Relaxed structures from a DFT study of the aqueous cleavage of the Ge-O bond of Ge(OH)3-OGe(OH)3 (a cluster model of GeO2) by acetic acid; 3 further explicit waters

They can include metastable forms and fragments. Learned potentials proposed many of the starting structures.

The reactants' complex (2 C, 2 Ge, 16 H and 12 O atoms, singlet), relaxed in B3LYP-D4 in a continuum of water:
32
pbc="F F F"
O 1.825 2.382 -0.389
Ge 1.877 0.677 -0.864
O 0.892 0.469 -2.317
O 3.546 0.258 -1.294
O 1.327 -0.272 0.524
Ge 0.551 -1.825 0.869
O -0.455 -2.386 -0.483
O 1.751 -3.073 1.237
O -0.349 -1.65 2.379
O -1.8 0.634 1.606
C -1.108 1.657 1.58
C -0.361 2.158 2.777
O -0.936 2.375 0.492
O 0.63 -2.099 -2.973
O -1.662 1.369 -1.753
O -2.675 -0.861 -0.504
H 0.943 2.612 -0.033
H 0.842 -0.484 -2.619
H 4.136 0.235 -0.522
H -1.314 -1.882 -0.534
H -1.319 1.945 -0.368
H -0.947 -0.873 2.325
H -2.496 -0.319 0.303
H -0.343 3.256 2.798
H -0.795 1.753 3.699
H 0.68 1.805 2.688
H 2.314 -3.292 0.476
H 1.472 -2.576 -3.036
H -0.78 1.046 -2.059
H -2.159 0.551 -1.532
H -3.554 -1.252 -0.387
H 0.261 -2.335 -2.087

The products' complex (2 C, 2 Ge, 16 H and 12 O atoms, singlet), relaxed in B3LYP-D4 in a continuum of water:
32
pbc="F F F"
O -1.259 3.164 -0.322
Ge -2.59 2.05 -0.68
O -2.29 1.026 -2.096
O -4.043 3.017 -0.998
O -3.001 1.022 0.712
Ge -0.231 -1.135 0.284
O 0.5 0.052 1.371
O -0.215 -0.668 -1.424
O -1.885 -1.516 0.737
O 2.587 -2.026 -0.153
C 1.882 -2.923 0.291
C 2.361 -4.307 0.603
O 0.583 -2.746 0.547
O 1.298 2.124 -0.128
O -1.442 1.4 2.862
O 2.302 0.24 -1.844
H 2.785 0.236 -2.685
H -1.539 0.406 -1.93
H -3.953 3.586 -1.78
H -1.133 2.311 2.989
H -0.366 2.742 -0.307
H -2.422 -0.683 0.708
H 0.662 -0.308 -1.718
H 1.789 -5.03 0
H 3.432 -4.4 0.391
H 2.159 -4.532 1.662
H 1.756 1.612 -0.835
H 1.949 2.753 0.218
H 2.646 -0.512 -1.32
H 0.857 0.842 0.874
H -2.491 1.273 1.534
H -0.687 0.931 2.437

An intermediate (2 C, 2 Ge, 16 H and 12 O atoms, singlet), relaxed in B3LYP-D4 in a continuum of water:
32
pbc="F F F"
O 0.119 2.016 0.887
Ge 1.08 0.606 1.344
O 0.701 0.106 3.003
O 2.793 1.122 1.357
O 0.979 -0.697 0.163
Ge -0.473 -1.384 -0.64
O -1.618 -0.317 -1.529
O 0.586 -1.695 -2.155
O -0.839 -3.121 -0.398
O -3.313 0.022 0.459
C -2.592 -0.45 1.359
C -3.004 -0.377 2.808
O -1.444 -1.01 1.138
O 1.754 0.457 -2.752
O -0.197 1.941 -1.857
O 3.79 0.862 -1.229
H 0.009 2.085 -0.094
H -0.095 -0.453 3
H 3.342 0.581 1.949
H -2.378 -0.102 -0.922
H 0.074 -2.05 -2.898
H -1.407 -3.24 0.38
H 3.493 0.95 -0.292
H -4.042 -0.038 2.907
H -2.338 0.335 3.323
H -2.872 -1.357 3.288
H 1.06 1.138 -2.47
H 1.311 -0.472 -2.541
H -0.855 1.194 -1.836
H -0.593 2.655 -2.38
H 2.567 0.583 -2.139
H 4.403 0.11 -1.234

An intermediate (2 C, 2 Ge, 16 H and 12 O atoms, singlet), relaxed in B3LYP-D4 in a continuum of water:
32
pbc="F F F"
O -3.645 0.95 1.032
Ge -1.974 1.473 1.066
O -1.135 0.792 2.477
O -2.036 3.236 1.038
O -1.125 0.872 -0.422
Ge 0.865 0.595 -0.629
O 0.559 -1.16 -0.495
O 0.969 1.614 0.845
O 0.808 1.376 -2.232
O 3.157 -1.717 -0.652
C 3.572 -0.553 -0.74
C 5.038 -0.226 -0.821
O 2.787 0.492 -0.77
O -2.597 -0.651 -1.839
O -3.496 -1.715 0.481
O -1.059 -1.981 1.602
H -3.715 -0.03 0.886
H -0.179 0.971 2.354
H -1.153 3.64 1.089
H 1.44 -1.614 -0.545
H 1.889 1.778 1.107
H -0.086 1.698 -2.429
H -3.008 -1.189 -1.117
H 5.313 0.413 0.032
H 5.233 0.35 -1.739
H 5.644 -1.14 -0.815
H -1.705 0.261 -1.025
H -4.125 -2.417 0.706
H -2.634 -1.937 0.93
H -2.058 -1.272 -2.353
H -1.074 -1.16 2.132
H -0.468 -1.748 0.847

A reactant or product on its own (2 Ge, 6 H and 7 O atoms, singlet), relaxed in B3LYP-D4 in a continuum of water:
15
pbc="F F F"
O -1.713 0.677 0.645
Ge -0.489 -0.357 1.429
O 0.066 0.239 2.997
O -1.063 -1.975 1.843
O 0.837 -0.387 0.258
Ge 0.955 0.186 -1.424
O 2.352 1.255 -1.607
O -0.57 0.955 -1.904
O 1.41 -1.136 -2.508
H -2.595 0.633 1.051
H 0.411 1.146 2.95
H -1.401 -2.46 1.071
H 2.268 2.072 -1.087
H -1.192 0.974 -1.143
H 0.725 -1.821 -2.571
